Relaxed point defects in K5Hf4Au3O12 (C2/m)

Each is one defect in a periodic cell, named by the atoms that it adds and removes. Nearby atoms may have rearranged, and its site needn't be the most stable one. Unless it was free, the lattice is the bulk crystal's, which may come from another functional.

O in place of one K atom (Au9Hf12K14O37, charge -1), loosely relaxed in r2SCAN:
72
Lattice="-8.7361 -5.0834 -0.0525 -8.7361 5.0834 -0.0525 -0.052 0 -12.4479" pbc="T T T"
K -8.832 -4.851 -12.478
K -2.993 -1.525 -12.441
K -6.451 -0.268 -12.227
O -9.432 -0.964 -11.238
O -12.464 -2.02 -10.691
O -15.889 -0.05 -10.604
O -4.375 -0.037 -10.595
O -10.1 0.172 -10.563
O -6.691 1.978 -10.609
O -9.607 3.08 -10.569
O -6.637 -2.134 -10.489
O -12.5 2.01 -10.545
O -9.644 -3.419 -10.414
Hf -10.661 -1.775 -9.635
Hf -4.895 1.674 -9.527
Hf -7.819 3.374 -9.518
Hf -7.83 -3.456 -9.439
Hf -4.944 -1.718 -9.424
Hf -10.783 1.784 -9.397
K -13.655 -0.045 -8.79
K -7.867 0.032 -8.713
K -2.001 -0.005 -8.578
O -11.973 -2.88 -8.409
O -9.061 -2.166 -8.33
O -16.877 -0.049 -8.284
O -11.093 -0.008 -8.346
O -5.293 0.011 -8.27
O -9.091 2.247 -8.272
O -6.164 2.835 -8.339
O -12.005 2.923 -8.259
O -6.149 -2.923 -8.218
Au -11.653 -2.932 -6.388
Au -11.64 0.017 -6.36
Au -8.742 -2.09 -6.309
Au -17.432 0.009 -6.314
Au -5.82 0.009 -6.286
Au -8.75 2.16 -6.271
Au -11.663 2.979 -6.25
Au -5.845 2.956 -6.332
Au -5.825 -2.967 -6.224
O -11.317 -2.861 -4.381
O -12.199 0.053 -4.372
O -8.413 -2.164 -4.292
O -6.362 0.014 -4.316
O -8.42 2.243 -4.268
O -11.318 2.901 -4.257
O -5.517 2.901 -4.33
O -5.502 -2.846 -4.223
O -0.539 0.023 -4.246
K -15.465 0.022 -3.867
K -9.648 0.032 -3.88
K -3.818 0.027 -3.827
Hf -12.594 -1.673 -3.223
Hf -9.668 -3.348 -3.109
Hf -12.598 1.721 -3.097
Hf -6.756 1.708 -3.107
Hf -9.669 3.424 -3.068
Hf -6.782 -1.664 -3.045
O -10.887 -2.011 -2.105
O -13.224 0.009 -2.081
O -7.416 0.055 -2.082
O -7.913 -3.078 -2.02
O -1.606 0.029 -1.993
O -10.827 2.017 -1.987
O -5 2.045 -2.046
O -7.913 3.105 -1.98
O -5.012 -1.988 -1.939
K -14.588 -1.545 -0.158
K -11.43 -0.186 -0.243
K -3.056 1.491 -0.175
K -8.815 1.447 -0.138
K -14.565 1.507 -0.096

O in place of one K atom (Au9Hf12K14O37, charge -3), loosely relaxed in r2SCAN:
72
Lattice="-8.7361 -5.0834 -0.0525 -8.7361 5.0834 -0.0525 -0.052 0 -12.4479" pbc="T T T"
K -11.21 -3.664 -12.278
K -11.968 -0.004 -12.349
K -11.244 3.635 -12.304
O -9.54 -2.624 -10.696
O -6.683 -1.983 -10.696
O -6.687 1.985 -10.696
O -9.553 2.643 -10.698
O -12.504 -2.046 -10.648
O -15.455 0.002 -10.577
O -10.24 0.005 -10.558
O -4.263 0 -10.556
O -12.512 2.041 -10.646
O -0.437 0.009 -10.266
Hf -7.964 -3.555 -9.67
Hf -7.964 3.566 -9.672
Hf -4.997 -1.712 -9.552
Hf -4.998 1.713 -9.553
Hf -10.779 -1.674 -9.487
Hf -10.781 1.682 -9.486
K -7.948 -0.003 -8.839
K -13.752 0.002 -8.63
O -6.265 -2.825 -8.354
O -6.265 2.83 -8.358
O -12.102 -2.853 -8.314
O -9.168 -2.335 -8.308
O -5.379 0.003 -8.335
K -2.051 0.001 -8.286
O -9.162 2.331 -8.313
O -12.101 2.857 -8.312
O -16.671 0 -8.199
O -11.099 0.001 -8.22
Au -5.867 -0.002 -6.37
Au -11.756 -2.906 -6.302
Au -5.916 -2.946 -6.345
Au -8.825 -2.181 -6.333
Au -17.233 -0.002 -6.277
Au -11.646 -0.001 -6.269
Au -8.822 2.172 -6.337
Au -11.755 2.904 -6.302
Au -5.919 2.944 -6.348
O -6.379 -0.003 -4.382
O -11.338 -2.885 -4.283
O -5.503 -2.903 -4.309
O -8.46 -2.193 -4.316
O -12.198 -0.003 -4.294
O -8.459 2.187 -4.32
O -11.338 2.88 -4.283
O -5.505 2.898 -4.311
O -0.481 -0.003 -4.23
K -9.659 -0.002 -3.871
K -3.832 -0.003 -3.882
K -15.441 -0.002 -3.782
Hf -6.772 -1.698 -3.187
Hf -6.773 1.693 -3.189
Hf -9.677 -3.41 -3.081
Hf -12.589 -1.712 -3.094
Hf -12.589 1.705 -3.095
Hf -9.673 3.401 -3.082
O -7.906 -3.043 -2.064
O -13.272 -0.003 -2.066
O -7.383 -0.003 -2.103
O -7.903 3.039 -2.066
O -10.837 -2.007 -1.995
O -5.029 -1.995 -2.035
O -1.594 -0.006 -2.003
O -10.834 1.997 -1.998
O -5.032 1.99 -2.038
K -14.744 -1.508 -0.191
K -8.683 -1.433 -0.171
K -5.587 0.001 -0.215
K -8.661 1.444 -0.154
K -14.753 1.507 -0.193

O in place of one K atom (Au9Hf12K14O37, charge -2, atomic moments summing to 0.9 μB), loosely relaxed in r2SCAN:
72
Lattice="-8.7361 -5.0834 -0.0525 -8.7361 5.0834 -0.0525 -0.052 0 -12.4479" pbc="T T T"
K -8.759 1.45 -12.462
K -2.844 -1.451 -12.37
K -14.37 1.486 -12.413
K -6.239 -0.259 -12.333
O -9.457 -1.974 -11.34
O -12.547 -1.953 -10.694
O -15.892 0.019 -10.639
O -4.363 0.016 -10.56
O -6.713 2.029 -10.61
O -12.513 2.109 -10.561
O -9.595 3.127 -10.584
O -6.616 -2.072 -10.515
O -10.171 0.227 -10.526
O -9.832 -3.699 -10.242
Hf -10.668 -1.675 -9.703
Hf -7.891 -3.374 -9.514
Hf -4.9 1.738 -9.523
Hf -10.771 1.766 -9.456
Hf -7.846 3.449 -9.535
Hf -4.952 -1.671 -9.396
K -13.676 0.022 -8.8
K -7.878 0.1 -8.809
O -12.01 -2.824 -8.411
O -9.066 -2.078 -8.396
K -2.076 -0.029 -8.374
O -16.867 0.032 -8.309
O -11.132 0.01 -8.307
O -5.319 0.058 -8.254
O -9.106 2.308 -8.28
O -6.192 2.896 -8.336
O -6.23 -2.882 -8.235
O -12.095 2.86 -8.215
Au -11.703 -2.898 -6.406
Au -8.771 -2.048 -6.368
Au -17.36 0.037 -6.327
Au -11.679 0.009 -6.345
Au -5.858 0.023 -6.289
Au -8.766 2.185 -6.283
Au -5.868 2.985 -6.327
Au -5.877 -2.97 -6.238
Au -11.721 2.922 -6.225
O -11.35 -2.889 -4.404
O -8.435 -2.149 -4.347
O -12.226 0.033 -4.344
O -6.379 0.007 -4.317
O -0.518 -0.01 -4.269
O -8.428 2.23 -4.27
O -5.531 2.888 -4.315
O -5.506 -2.871 -4.226
O -11.328 2.881 -4.231
K -9.666 0.032 -3.906
K -15.457 0.004 -3.834
K -3.835 0.003 -3.82
Hf -9.671 -3.371 -3.184
Hf -12.598 -1.699 -3.203
Hf -6.795 -1.685 -3.069
Hf -12.597 1.702 -3.064
Hf -6.773 1.692 -3.097
Hf -9.667 3.405 -3.05
O -10.871 -2.056 -2.15
O -7.913 -3.108 -2.112
O -7.439 0.029 -2.081
O -13.181 -0.019 -2.03
O -1.583 0.023 -2.008
O -10.826 2.016 -1.963
O -5.008 2.012 -2.035
O -7.909 3.085 -1.978
O -5.029 -2 -1.943
K -11.164 -0.276 -0.314
K -14.569 -1.528 -0.15
K -8.714 -4.575 -0.076
K -2.88 1.564 -0.044

O in place of one Hf atom (Au9Hf11K15O37, charge -2, atomic moments summing to 1.8 μB), loosely relaxed in r2SCAN:
72
Lattice="-8.7361 -5.0834 -0.0525 -8.7361 5.0834 -0.0525 -0.052 0 -12.4479" pbc="T T T"
K -14.55 -1.526 -12.455
K -8.746 1.538 -12.393
K -2.842 -1.393 -12.116
K -6.055 -0.276 -12.147
K -14.229 1.578 -12.143
O -7.276 -2.275 -10.903
O -12.014 1.65 -10.785
O -4.22 0.447 -10.688
O -9.853 -3.315 -10.625
O -12.487 -1.769 -10.592
O -15.897 -0.056 -10.56
O -9.85 -0.17 -10.512
O -6.701 2.037 -10.52
O -9.514 3.069 -10.482
Hf -8.109 -3.49 -9.68
Hf -10.757 -1.73 -9.506
Hf -10.579 1.535 -9.493
Hf -4.884 1.794 -9.473
Hf -7.797 3.384 -9.381
K -7.556 -0.244 -9.062
O -5.28 -1.959 -9.033
K -13.592 0.362 -8.992
K -2.465 -0.256 -8.827
O -11.912 -2.925 -8.317
O -6.218 -2.613 -8.285
O -9.046 -2.234 -8.336
O -17.24 -0.042 -8.341
O -8.787 1.946 -8.253
O -6.044 3.265 -8.284
O -11.129 -0.16 -8.242
O -5.345 0.448 -8.065
O -11.701 2.484 -8.137
Au -11.639 -2.991 -6.334
Au -5.744 -2.63 -6.27
Au -8.711 -2.187 -6.342
Au -11.795 -0.108 -6.315
Au -0.308 -0.047 -6.287
Au -8.586 2.094 -6.256
Au -5.769 3.151 -6.295
Au -5.979 0.266 -6.212
Au -11.457 2.679 -6.221
O -11.397 -2.879 -4.317
O -8.417 -2.218 -4.317
O -12.303 0.045 -4.307
O -0.682 -0.021 -4.259
O -5.568 2.93 -4.251
O -5.459 -2.722 -4.231
K -15.524 0.12 -4.159
O -6.478 0.052 -4.218
O -8.428 2.277 -4.214
O -11.311 2.813 -4.191
K -3.862 -0.05 -3.959
K -9.678 0.029 -3.999
Hf -9.728 -3.378 -3.153
Hf -12.646 -1.658 -3.14
Hf -6.802 -1.659 -3.007
Hf -12.632 1.726 -2.992
Hf -6.793 1.73 -3.008
Hf -9.718 3.411 -2.999
O -7.974 -3.078 -2.052
O -10.844 -1.95 -2.094
O -13.246 0.01 -1.995
O -5.026 2.048 -1.975
O -5.086 -2.017 -1.879
O -7.445 0.02 -1.933
O -1.598 0.053 -1.944
O -10.885 2.061 -1.882
O -7.956 3.101 -1.909
K -17.254 0.104 -0.231
K -8.923 -1.616 -0.146
K -11.459 -0.058 -0.115
K -2.991 1.627 -0.093

O in place of one Hf atom (Au9Hf11K15O37, charge -4), loosely relaxed in r2SCAN:
72
Lattice="-8.7361 -5.0834 -0.0525 -8.7361 5.0834 -0.0525 -0.052 0 -12.4479" pbc="T T T"
K -14.552 -1.433 -12.393
K -8.79 1.517 -12.357
K -6.096 -0.06 -12.292
K -2.702 -1.409 -12.04
K -14.069 1.837 -12.021
O -7.322 -2.374 -10.908
O -11.863 1.538 -10.808
O -4.191 0.486 -10.724
O -9.874 -3.347 -10.568
O -12.505 -1.848 -10.609
O -4.674 -0.922 -10.509
O -9.779 -0.233 -10.495
O -15.876 -0.109 -10.486
O -6.679 2.029 -10.501
O -9.48 3.028 -10.456
Hf -7.98 -3.517 -9.485
Hf -10.713 -1.785 -9.52
Hf -10.52 1.477 -9.415
Hf -4.936 1.904 -9.351
Hf -7.824 3.365 -9.338
K -7.354 -0.436 -9.109
K -13.536 0.473 -9.021
K -2.553 -0.279 -8.846
O -11.927 -2.916 -8.293
O -9.138 -2.221 -8.295
O -8.676 1.806 -8.258
O -6.008 3.334 -8.27
O -8.678 4.921 -8.282
O -6.557 -3.042 -8.191
O -11.142 -0.196 -8.243
O -11.634 2.486 -8.146
O -5.321 0.52 -8.04
Au -11.66 -3.015 -6.302
Au -5.935 -2.87 -6.306
Au -8.803 -2.119 -6.312
Au -11.809 -0.107 -6.315
Au -0.418 -0.088 -6.268
Au -5.743 3.169 -6.264
Au -5.952 0.207 -6.197
Au -8.533 2.015 -6.247
Au -11.476 2.738 -6.208
O -11.442 -2.903 -4.264
O -8.483 -2.184 -4.28
O -12.321 0.027 -4.281
O -5.512 -2.772 -4.242
O -6.469 0.044 -4.203
O -0.727 -0.023 -4.217
K -15.584 0.084 -4.181
O -8.442 2.285 -4.184
O -11.336 2.821 -4.16
O -5.588 2.924 -4.207
K -3.874 -0.069 -3.973
K -9.716 0.054 -3.998
Hf -9.746 -3.379 -3.129
Hf -12.675 -1.658 -3.104
Hf -6.827 -1.675 -3.04
Hf -12.676 1.724 -3.007
Hf -6.829 1.725 -2.992
Hf -9.741 3.404 -2.957
O -7.979 -3.102 -2.056
O -10.862 -1.951 -2.072
O -13.269 0.015 -1.97
O -7.526 0.015 -1.969
O -5.104 -1.982 -1.914
O -1.584 0.048 -1.884
O -5.071 2.049 -1.915
O -10.912 2.051 -1.866
O -7.98 3.09 -1.864
K -8.477 -4.861 -0.078
K -8.896 -1.649 -0.11
K -11.443 -0.118 -0.119
K -2.94 1.621 -0.098

O in place of one Hf atom (Au9Hf11K15O37, charge -6), loosely relaxed in r2SCAN:
72
Lattice="-8.7361 -5.0834 -0.0525 -8.7361 5.0834 -0.0525 -0.052 0 -12.4479" pbc="T T T"
K -8.66 -4.937 -12.412
K -14.6 -1.553 -12.436
K -8.86 1.534 -12.329
K -14.114 1.455 -12.036
K -2.963 -1.354 -11.94
K -6.018 -0.404 -11.911
O -11.58 1.444 -11.201
O -7.287 -2.38 -10.874
O -4.214 0.691 -10.698
O -12.509 -1.642 -10.592
O -9.879 -3.229 -10.53
O -15.9 -0.065 -10.482
O -6.727 2.068 -10.481
O -9.519 3.192 -10.477
O -9.694 -0.172 -10.442
O -4.712 -2.119 -10.07
Hf -10.73 -1.636 -9.511
Hf -10.642 1.636 -9.55
Hf -7.994 -3.472 -9.43
Hf -4.915 1.945 -9.424
Hf -7.845 3.403 -9.318
O -12.3 2.765 -9.202
K -13.613 0.506 -9.106
K -7.416 -0.374 -9.017
K -2.514 -0.075 -8.82
O -11.968 -2.738 -8.281
O -11.221 0.028 -8.302
O -8.756 1.848 -8.315
O -8.686 4.978 -8.277
O -9.176 -2.15 -8.244
O -6.069 3.405 -8.247
O -6.636 -3.09 -8.06
O -5.359 0.601 -8.037
Au -11.236 2.87 -6.642
Au -11.643 -2.831 -6.313
Au -8.755 -2.117 -6.261
Au -11.846 0.134 -6.332
Au -8.567 2.028 -6.254
Au -5.777 3.217 -6.256
Au -5.872 -2.865 -6.237
Au -0.401 -0.098 -6.236
Au -6.056 0.265 -6.213
K -3.766 -0.13 -4.41
O -11.365 -2.897 -4.283
O -12.281 0.063 -4.261
O -5.439 -2.748 -4.175
O -8.402 -2.202 -4.218
O -6.448 0.021 -4.162
O -0.642 -0.045 -4.166
O -5.565 2.924 -4.199
K -15.52 0.096 -4.082
O -8.402 2.245 -4.13
K -9.676 0.028 -4.036
O -11.335 2.88 -3.961
Hf -9.689 -3.419 -3.102
Hf -12.631 -1.678 -3.127
Hf -6.741 -1.687 -2.952
Hf -12.579 1.728 -2.938
Hf -6.765 1.701 -2.929
Hf -9.726 3.359 -2.911
O -10.797 -1.993 -2.095
O -7.929 -3.133 -2
O -13.227 -0.066 -1.954
O -4.979 2.04 -1.935
O -5.064 -2.073 -1.789
O -7.364 -0.008 -1.838
O -1.551 0.026 -1.847
O -10.774 1.903 -1.799
O -7.884 3.061 -1.811
K -11.353 -0.314 -0.235
K -8.828 -1.644 -0.076
K -2.927 1.653 -0.072

O in place of one Hf atom (Au9Hf11K15O37, charge -3, atomic moments summing to 0.9 μB), loosely relaxed in r2SCAN:
72
Lattice="-8.7361 -5.0834 -0.0525 -8.7361 5.0834 -0.0525 -0.052 0 -12.4479" pbc="T T T"
K -14.564 -1.531 -12.466
K -8.758 1.542 -12.398
K -2.847 -1.391 -12.126
K -6.071 -0.287 -12.148
K -14.227 1.564 -12.146
O -7.299 -2.299 -10.947
O -12.02 1.659 -10.792
O -4.222 0.447 -10.72
O -9.865 -3.321 -10.626
O -12.489 -1.773 -10.619
O -15.892 -0.06 -10.558
O -9.851 -0.166 -10.534
O -6.699 2.031 -10.536
O -9.504 3.09 -10.498
Hf -8.108 -3.491 -9.673
Hf -10.759 -1.714 -9.516
Hf -10.586 1.565 -9.475
Hf -4.882 1.783 -9.481
Hf -7.793 3.37 -9.372
K -7.549 -0.257 -9.074
O -5.359 -2.003 -9.025
K -13.588 0.359 -8.971
K -2.458 -0.229 -8.824
O -11.926 -2.906 -8.327
O -6.308 -2.661 -8.296
O -9.067 -2.223 -8.348
O -11.13 -0.147 -8.255
O -17.238 -0.049 -8.339
O -8.747 1.908 -8.28
O -6.032 3.254 -8.294
O -5.322 0.415 -8.092
O -11.602 2.536 -8.124
Au -11.649 -2.998 -6.336
Au -5.779 -2.732 -6.266
Au -8.733 -2.145 -6.346
Au -11.77 -0.067 -6.313
Au -0.288 -0.055 -6.281
Au -8.555 2.032 -6.265
Au -5.757 3.158 -6.296
Au -5.936 0.229 -6.223
Au -11.475 2.798 -6.191
O -11.396 -2.878 -4.307
O -8.428 -2.194 -4.304
O -12.283 0.056 -4.288
O -5.472 -2.76 -4.21
O -6.455 0.045 -4.216
O -0.657 -0.013 -4.243
O -8.429 2.266 -4.205
O -11.335 2.865 -4.154
O -5.562 2.931 -4.242
K -15.521 0.098 -4.137
K -9.679 0.039 -3.984
K -3.868 -0.025 -3.931
Hf -9.722 -3.373 -3.158
Hf -12.64 -1.65 -3.139
Hf -6.802 -1.661 -3.017
Hf -12.631 1.73 -2.992
Hf -6.792 1.727 -3.014
Hf -9.71 3.411 -3
O -7.966 -3.085 -2.05
O -10.838 -1.94 -2.087
O -13.259 0.012 -1.985
O -5.02 2.043 -1.973
O -5.078 -2.006 -1.872
O -7.448 0.021 -1.934
O -1.598 0.051 -1.938
O -10.868 2.049 -1.873
O -7.939 3.111 -1.901
K -8.937 -1.619 -0.157
K -17.269 0.117 -0.21
K -11.471 -0.046 -0.112
K -2.997 1.628 -0.103

O in place of one Hf atom (Au9Hf11K15O37, charge -5, atomic moments summing to 0.8 μB), loosely relaxed in r2SCAN:
72
Lattice="-8.7361 -5.0834 -0.0525 -8.7361 5.0834 -0.0525 -0.052 0 -12.4479" pbc="T T T"
K -8.675 -4.967 -12.437
K -14.588 -1.506 -12.448
K -8.856 1.533 -12.388
K -2.968 -1.369 -11.985
K -6.082 -0.291 -11.976
K -14.105 1.548 -11.968
O -11.651 1.452 -11.15
O -7.235 -2.3 -10.806
O -4.223 0.653 -10.719
O -12.493 -1.669 -10.593
O -9.848 -3.227 -10.545
O -9.697 -0.171 -10.455
O -15.897 -0.045 -10.493
O -6.725 2.069 -10.5
O -9.509 3.154 -10.506
O -4.625 -2.103 -9.767
Hf -10.572 1.565 -9.577
Hf -10.723 -1.671 -9.509
Hf -7.971 -3.457 -9.422
Hf -4.909 1.917 -9.438
Hf -7.833 3.413 -9.344
K -13.589 0.453 -9.068
K -7.436 -0.347 -8.965
O -12.19 2.687 -9.018
K -2.49 -0.094 -8.876
O -11.955 -2.771 -8.294
O -11.173 0.004 -8.283
O -8.782 1.897 -8.291
O -6.074 3.376 -8.262
O -8.697 4.97 -8.291
O -9.169 -2.162 -8.243
O -6.627 -3.129 -8.038
O -5.337 0.589 -8.037
Au -11.345 2.867 -6.603
Au -11.653 -2.882 -6.319
Au -8.763 -2.122 -6.26
Au -0.426 -0.09 -6.263
Au -11.81 0.087 -6.331
Au -8.599 2.047 -6.255
Au -5.784 3.208 -6.272
Au -5.865 -2.863 -6.229
Au -6.004 0.261 -6.204
O -11.38 -2.897 -4.292
O -12.28 0.054 -4.285
O -5.436 -2.738 -4.181
O -8.406 -2.207 -4.229
K -3.795 -0.114 -4.245
O -6.45 0.022 -4.177
O -0.678 -0.038 -4.205
O -8.413 2.249 -4.17
O -5.572 2.932 -4.218
K -15.539 0.102 -4.103
K -9.673 0.024 -4.013
O -11.313 2.827 -4.048
Hf -9.701 -3.411 -3.109
Hf -12.638 -1.673 -3.14
Hf -6.754 -1.685 -2.96
Hf -12.591 1.731 -2.956
Hf -6.774 1.708 -2.963
Hf -9.733 3.37 -2.948
O -10.805 -1.982 -2.106
O -7.939 -3.131 -2.006
O -13.215 -0.044 -1.972
O -7.399 0 -1.871
O -1.576 0.029 -1.879
O -5 2.047 -1.948
O -7.908 3.069 -1.855
O -5.064 -2.049 -1.803
O -10.813 1.974 -1.803
K -11.337 -0.281 -0.239
K -8.811 -1.67 -0.059
K -2.937 1.666 -0.082

O in place of one Au atom (Au8Hf12K15O37, charge +1), loosely relaxed in r2SCAN:
72
Lattice="-8.7361 -5.0834 -0.0525 -8.7361 5.0834 -0.0525 -0.052 0 -12.4479" pbc="T T T"
K -3.015 -1.535 -12.459
K -11.763 0 -12.467
K -5.931 -0.001 -12.481
K -3.008 1.533 -12.454
K -0.095 -0.001 -12.427
O -9.502 -3.025 -10.602
O -6.589 -1.983 -10.585
O -15.89 0.001 -10.605
O -6.592 1.986 -10.581
O -9.503 3.028 -10.6
O -12.429 -1.993 -10.547
O -10.043 0.002 -10.505
O -4.237 0.002 -10.526
O -12.429 1.996 -10.547
Hf -7.745 -3.336 -9.547
Hf -10.682 -1.703 -9.476
Hf -10.683 1.705 -9.475
Hf -7.746 3.34 -9.543
Hf -4.829 -1.66 -9.45
Hf -4.828 1.665 -9.448
K -13.68 0.006 -8.718
K -7.857 0.001 -8.484
O -16.623 0.005 -8.357
O -11.939 -2.87 -8.262
O -6.141 -2.777 -8.278
O -9.052 -2.347 -8.258
O -9.053 2.349 -8.256
O -6.137 2.789 -8.277
O -11.944 2.869 -8.261
O -11.057 0 -8.237
O -5.2 0.003 -8.199
K -1.752 -0.003 -8.007
O -16.902 0.011 -6.921
Au -11.689 -2.821 -6.254
Au -5.846 -2.783 -6.285
Au -8.769 -2.421 -6.269
Au -11.708 0 -6.295
Au -8.771 2.409 -6.267
Au -11.695 2.808 -6.253
Au -5.844 2.786 -6.284
Au -5.762 0.005 -6.223
K -15.721 0 -4.546
O -5.576 -2.851 -4.285
O -11.405 -2.828 -4.274
O -8.477 -2.318 -4.294
O -12.305 -0.003 -4.337
O -6.448 -0.002 -4.301
O -8.48 2.305 -4.292
O -11.407 2.82 -4.275
O -5.576 2.849 -4.285
O -0.762 -0.005 -4.125
K -9.694 -0.005 -3.925
K -3.887 -0.004 -3.711
Hf -9.766 -3.459 -3.057
Hf -12.684 -1.671 -3.082
Hf -6.855 -1.716 -3.078
Hf -12.685 1.664 -3.083
Hf -6.856 1.71 -3.079
Hf -9.766 3.45 -3.057
O -7.51 -0.002 -2.053
O -8.014 -3.069 -1.969
O -10.961 -1.992 -1.98
O -5.115 -2.006 -1.979
O -13.318 -0.003 -2.024
O -10.962 1.986 -1.981
O -5.114 2.001 -1.98
O -8.015 3.065 -1.967
O -1.739 -0.003 -1.833
K -14.64 -1.518 -0.16
K -14.638 1.515 -0.158
K -8.833 -1.49 -0.127
K -8.828 1.488 -0.119

O in place of one Au atom (Au8Hf12K15O37, charge -1), loosely relaxed in r2SCAN:
72
Lattice="-8.7361 -5.0834 -0.0525 -8.7361 5.0834 -0.0525 -0.052 0 -12.4479" pbc="T T T"
K -5.957 -0.002 -12.479
K -11.79 -0.001 -12.438
K -0.15 -0.002 -12.397
O -15.895 -0.001 -10.657
O -9.519 -3.03 -10.63
O -12.444 -1.988 -10.574
O -6.603 -1.977 -10.625
O -4.256 0 -10.563
O -12.443 1.986 -10.575
O -6.603 1.975 -10.623
O -9.519 3.029 -10.628
O -10.047 -0.001 -10.525
Hf -7.748 -3.331 -9.558
Hf -7.747 3.33 -9.556
Hf -10.688 -1.714 -9.475
Hf -4.825 -1.665 -9.454
Hf -10.689 1.711 -9.476
Hf -4.825 1.664 -9.453
K -13.706 0.001 -8.666
K -7.835 -0.001 -8.502
O -16.604 0 -8.416
O -11.927 -2.922 -8.301
O -6.142 -2.792 -8.322
O -9.043 -2.292 -8.296
O -11.086 -0.002 -8.263
O -9.043 2.29 -8.295
O -6.139 2.795 -8.321
O -11.93 2.916 -8.301
O -5.216 -0.001 -8.228
K -1.665 -0.005 -7.812
O -16.772 -0.003 -6.946
Au -11.719 -2.882 -6.251
Au -5.84 -2.847 -6.299
Au -8.773 -2.256 -6.274
Au -11.684 -0.003 -6.294
Au -8.77 2.256 -6.274
Au -11.72 2.875 -6.251
Au -5.839 2.852 -6.298
Au -5.748 0.002 -6.231
K -15.733 0.002 -4.604
O -5.577 -2.888 -4.257
O -8.485 -2.255 -4.267
O -12.275 -0.001 -4.32
O -6.408 0 -4.283
O -8.485 2.253 -4.266
O -5.579 2.891 -4.257
O -11.406 -2.85 -4.245
O -11.405 2.846 -4.244
O -0.744 -0.002 -4.115
K -9.701 -0.001 -3.909
K -3.871 -0.002 -3.728
Hf -9.757 -3.443 -3.068
Hf -12.678 -1.673 -3.092
Hf -6.843 -1.717 -3.092
Hf -12.678 1.672 -3.092
Hf -6.843 1.716 -3.092
Hf -9.757 3.441 -3.067
O -7.997 -3.078 -1.959
O -10.937 -1.978 -1.961
O -5.092 -1.993 -1.963
O -13.308 -0.001 -2.014
O -7.509 -0.001 -2.049
O -10.937 1.975 -1.96
O -5.092 1.991 -1.964
O -7.997 3.076 -1.958
O -1.746 -0.001 -1.835
K -14.661 -1.514 -0.177
K -14.662 1.511 -0.177
K -8.84 -1.49 -0.133
K -8.84 1.489 -0.131
K -2.987 -1.537 -0.028
K -2.986 1.537 -0.027

O in place of one Au atom (Au8Hf12K15O37, charge -3), loosely relaxed in r2SCAN:
72
Lattice="-8.7361 -5.0834 -0.0525 -8.7361 5.0834 -0.0525 -0.052 0 -12.4479" pbc="T T T"
K -2.819 -1.493 -12.428
K -6.011 -0.124 -12.389
K -14.259 1.529 -12.355
O -12.57 -1.964 -10.846
O -9.616 -3.129 -10.729
O -10.141 0.048 -10.657
O -6.707 2.081 -10.704
O -6.562 -2.028 -10.553
O -15.904 0.016 -10.647
O -4.275 -0.001 -10.585
O -9.579 3.108 -10.594
O -12.437 2.059 -10.539
Hf -10.661 -1.657 -9.605
Hf -4.963 1.742 -9.631
Hf -7.824 -3.276 -9.515
Hf -10.67 1.674 -9.471
Hf -7.807 3.414 -9.526
Hf -4.913 -1.636 -9.38
K -13.675 0.042 -8.884
K -2.016 0.026 -8.942
O -12.073 -2.822 -8.609
O -8.966 -1.952 -8.609
O -16.955 0.067 -8.403
O -6.138 2.946 -8.363
O -11.172 -0.002 -8.324
O -5.29 0.095 -8.302
O -8.994 2.139 -8.339
O -11.93 2.933 -8.304
O -6.152 -2.852 -8.204
Au -11.2 -2.917 -6.815
Au -8.724 5.056 -6.379
K -8.394 -1.08 -6.345
Au -11.744 -0.041 -6.329
Au -5.752 0.186 -6.319
Au -8.712 2.103 -6.325
Au -11.568 2.913 -6.316
Au -5.881 3.102 -6.327
Au -5.76 -2.908 -6.189
O -9.877 -2.785 -5.41
O -0.556 -0.118 -4.356
O -12.229 -0.006 -4.343
O -6.39 0.101 -4.338
O -8.463 2.169 -4.304
O -11.253 2.743 -4.314
O -5.703 3.091 -4.288
O -5.444 -2.777 -4.171
O -11.893 -3.141 -4.085
K -3.923 -0.278 -3.938
O -8.324 -2.233 -3.663
K -9.667 -0.033 -3.728
K -15.59 0.214 -3.709
Hf -9.998 -3.368 -3.546
Hf -12.719 -1.674 -3.155
Hf -6.796 1.741 -3.136
Hf -9.682 3.4 -3.111
Hf -12.554 1.704 -3.045
Hf -6.678 -1.683 -2.802
O -10.887 -1.872 -2.126
O -1.623 0.015 -2.099
O -13.297 0.091 -2.033
O -7.414 0.1 -1.986
O -10.77 1.95 -1.962
O -7.961 3.146 -2.007
O -4.698 -1.887 -1.883
O -5.15 2.098 -1.95
O -7.249 -2.941 -1.424
K -3.037 1.509 -0.279
K -8.637 -4.851 -0.225
K -8.905 -1.52 -0.245
K -14.657 -1.406 -0.182
K -11.637 -0.054 -0.157
K -8.695 1.568 -0.06
